Lu2TeSeH2 (P-6m2)

Lu2TeSeH2 was derived from LuTeH (P-6m2; itself a constructed crystal) by making a 1 + 1 superlattice of Te and Se (0001) planes (on the ordered crystal's own axes).

Method
Structure relaxed by r2SCAN in our DFT code. Also run on that structure: the hybrid HSE06 (VASP). Relaxed separately: PBEsol (our DFT code) and the machine-learned potential PET-OMat-S.

Computing times, on virtual CPUs of a shared AMD EPYC server
Method | k-points | One run
r2SCAN (our DFT code) | 8×8×3 | 22 s on 1 CPU
PBEsol (our DFT code) | 8×8×3 | 28 s on 1 CPU
r2SCAN+D4 (our DFT code) | 8×8×3 | 33 s on 1 CPU
TM (VASP) | 8×8×3 | not given
HSE06 (VASP) | 5×5×2 | not given
HISS (our DFT code) | 5×5×2 | 53 s on 1 CPU
PET-OMat-S | n/a | under 1 s on 1 CPU
One run is the wall time to compute the 6-atom cell from scratch, at fixed geometry with those k-points, plus any analysis of its bands, orbitals and charges, which differs between methods.

Spin-orbit coupling is left out of the properties listed below, though the crystal holds Te.

Structure
data_Lu2TeSeH2
_symmetry_space_group_name_H-M 'P-6m2'
_symmetry_Int_Tables_number 187
_cell_length_a 3.822
_cell_length_b 3.822
_cell_length_c 8.004
_cell_angle_alpha 90
_cell_angle_beta 90
_cell_angle_gamma 120
loop_
_atom_site_label
_atom_site_fract_x
_atom_site_fract_y
_atom_site_fract_z
H1 0.6667 0.3333 0.24
Se1 0.3333 0.6667 0
Te1 0.3333 0.6667 0.5
Lu1 0 0 0.2367

Stability
At 0 K, r2SCAN finds no imaginary vibration at the zone centre.

Properties
Property | Method and value
Band gap (eV) | r2SCAN gives 1.93, HSE06 gives 2.20, PBEsol gives 1.26
Formation energy (eV/atom) | r2SCAN gives −1.370, PBEsol gives −1.261, PET-OMat-S gives −1.210
Volume per atom (Å³) | r2SCAN gives 16.87, PBEsol gives 16.20, PET-OMat-S gives 16.99
Mean static permittivity | r2SCAN gives 15.5
Bulk modulus (GPa) | PBEsol gives 87, PET-OMat-S gives 71
Harmonic-mean electron mass (m_e) | r2SCAN gives 0.245, PBEsol gives 0.225
Harmonic-mean hole mass (m_e) | r2SCAN gives 0.21, PBEsol gives 0.16
Mean electronic permittivity | r2SCAN gives 9.15

In r2SCAN the gap is direct in this ordered cell.